Relaxed structures from a DFT study of a single Ru adatom on one layer of pseudomorphic W on Ta(110)

They can include metastable forms and reference structures, such as a clean host or a free molecule. Learned potentials proposed many of the starting structures, and made any amorphous part.

A clean slab (Ta48W16), relaxed in r2SCAN+rVV10 with the first 32 atoms held:
64
Lattice="11.4114 0 0 -3.8038 10.7588 0 0 0 22.5" pbc="T T F"
Ta 0 0 2
Ta 2.853 0 2
Ta 5.706 0 2
Ta 8.559 0 2
Ta -0.951 2.69 2
Ta 1.902 2.69 2
Ta 4.755 2.69 2
Ta 7.608 2.69 2
Ta -1.902 5.379 2
Ta 0.951 5.379 2
Ta 3.804 5.379 2
Ta 6.657 5.379 2
Ta -2.853 8.069 2
Ta 0 8.069 2
Ta 2.853 8.069 2
Ta 5.706 8.069 2
Ta 0.951 1.345 4.329
Ta 3.804 1.345 4.329
Ta 6.657 1.345 4.329
Ta 9.509 1.345 4.329
Ta 0 4.035 4.329
Ta 2.853 4.035 4.329
Ta 5.706 4.035 4.329
Ta 8.559 4.035 4.329
Ta -0.951 6.724 4.329
Ta 1.902 6.724 4.329
Ta 4.755 6.724 4.329
Ta 7.608 6.724 4.329
Ta -1.902 9.414 4.329
Ta 0.951 9.414 4.329
Ta 3.804 9.414 4.329
Ta 6.657 9.414 4.329
Ta 0 0 6.67
Ta 2.853 0 6.67
Ta 5.706 0 6.67
Ta 8.559 0 6.67
Ta -0.951 2.69 6.67
Ta 1.902 2.69 6.67
Ta 4.755 2.69 6.67
Ta 7.608 2.69 6.67
Ta -1.902 5.379 6.67
Ta 0.951 5.379 6.67
Ta 3.804 5.379 6.67
Ta 6.657 5.379 6.67
Ta -2.853 8.069 6.67
Ta 0 8.069 6.67
Ta 2.853 8.069 6.67
Ta 5.706 8.069 6.67
W 0.951 1.345 8.772
W 3.804 1.345 8.772
W 6.657 1.345 8.772
W 9.509 1.345 8.772
W 0 4.035 8.772
W 2.853 4.035 8.772
W 5.706 4.035 8.772
W 8.559 4.035 8.772
W -0.951 6.724 8.772
W 1.902 6.724 8.772
W 4.755 6.724 8.772
W 7.608 6.724 8.772
W -1.902 9.414 8.772
W 0.951 9.414 8.772
W 3.804 9.414 8.772
W 6.657 9.414 8.772

A clean slab (Ta48W16), relaxed in PBEsol with the first 32 atoms held:
64
Lattice="11.3674 0 0 -3.7891 10.7173 0 0 0 22.4132" pbc="T T F"
Ta 0 0 1.992
Ta 2.842 0 1.992
Ta 5.684 0 1.992
Ta 8.525 0 1.992
Ta -0.947 2.679 1.992
Ta 1.895 2.679 1.992
Ta 4.736 2.679 1.992
Ta 7.578 2.679 1.992
Ta -1.895 5.359 1.992
Ta 0.947 5.359 1.992
Ta 3.789 5.359 1.992
Ta 6.631 5.359 1.992
Ta -2.842 8.038 1.992
Ta 0 8.038 1.992
Ta 2.842 8.038 1.992
Ta 5.684 8.038 1.992
Ta 0.947 1.34 4.313
Ta 3.789 1.34 4.313
Ta 6.631 1.34 4.313
Ta 9.473 1.34 4.313
Ta 0 4.019 4.313
Ta 2.842 4.019 4.313
Ta 5.684 4.019 4.313
Ta 8.525 4.019 4.313
Ta -0.947 6.698 4.313
Ta 1.895 6.698 4.313
Ta 4.736 6.698 4.313
Ta 7.578 6.698 4.313
Ta -1.895 9.378 4.313
Ta 0.947 9.378 4.313
Ta 3.789 9.378 4.313
Ta 6.631 9.378 4.313
Ta 0 0 6.643
Ta 2.842 0 6.643
Ta 5.684 0 6.643
Ta 8.525 0 6.643
Ta -0.947 2.679 6.643
Ta 1.895 2.679 6.643
Ta 4.736 2.679 6.643
Ta 7.578 2.679 6.643
Ta -1.895 5.359 6.643
Ta 0.947 5.359 6.643
Ta 3.789 5.359 6.643
Ta 6.631 5.359 6.643
Ta -2.842 8.038 6.643
Ta 0 8.038 6.643
Ta 2.842 8.038 6.643
Ta 5.684 8.038 6.643
W 0.947 1.34 8.74
W 3.789 1.34 8.74
W 6.631 1.34 8.74
W 9.473 1.34 8.74
W 0 4.019 8.74
W 2.842 4.019 8.74
W 5.684 4.019 8.74
W 8.525 4.019 8.74
W -0.947 6.698 8.74
W 1.895 6.698 8.74
W 4.736 6.698 8.74
W 7.578 6.698 8.74
W -1.895 9.378 8.74
W 0.947 9.378 8.74
W 3.789 9.378 8.74
W 6.631 9.378 8.74

A clean slab (Ta48W16), relaxed in RPBE with the first 32 atoms held:
64
Lattice="11.5673 0 0 -3.8558 10.9058 0 0 0 22.8073" pbc="T T F"
Ta 0 0 2.027
Ta 2.892 0 2.027
Ta 5.784 0 2.027
Ta 8.675 0 2.027
Ta -0.964 2.726 2.027
Ta 1.928 2.726 2.027
Ta 4.82 2.726 2.027
Ta 7.712 2.726 2.027
Ta -1.928 5.453 2.027
Ta 0.964 5.453 2.027
Ta 3.856 5.453 2.027
Ta 6.748 5.453 2.027
Ta -2.892 8.179 2.027
Ta 0 8.179 2.027
Ta 2.892 8.179 2.027
Ta 5.784 8.179 2.027
Ta 0.964 1.363 4.388
Ta 3.856 1.363 4.388
Ta 6.748 1.363 4.388
Ta 9.639 1.363 4.388
Ta 0 4.09 4.388
Ta 2.892 4.09 4.388
Ta 5.784 4.09 4.388
Ta 8.675 4.09 4.388
Ta -0.964 6.816 4.388
Ta 1.928 6.816 4.388
Ta 4.82 6.816 4.388
Ta 7.712 6.816 4.388
Ta -1.928 9.543 4.388
Ta 0.964 9.543 4.388
Ta 3.856 9.543 4.388
Ta 6.748 9.543 4.388
Ta 0 0 6.762
Ta 2.892 0 6.762
Ta 5.784 0 6.762
Ta 8.675 0 6.762
Ta -0.964 2.726 6.762
Ta 1.928 2.726 6.762
Ta 4.82 2.726 6.762
Ta 7.712 2.726 6.762
Ta -1.928 5.453 6.762
Ta 0.964 5.453 6.762
Ta 3.856 5.453 6.762
Ta 6.748 5.453 6.762
Ta -2.892 8.179 6.762
Ta 0 8.179 6.762
Ta 2.892 8.179 6.762
Ta 5.784 8.179 6.762
W 0.964 1.363 8.88
W 3.856 1.363 8.88
W 6.748 1.363 8.88
W 9.639 1.363 8.88
W 0 4.09 8.88
W 2.892 4.09 8.88
W 5.784 4.09 8.88
W 8.675 4.09 8.88
W -0.964 6.816 8.88
W 1.928 6.816 8.88
W 4.82 6.816 8.88
W 7.712 6.816 8.88
W -1.928 9.543 8.88
W 0.964 9.543 8.88
W 3.856 9.543 8.88
W 6.748 9.543 8.88
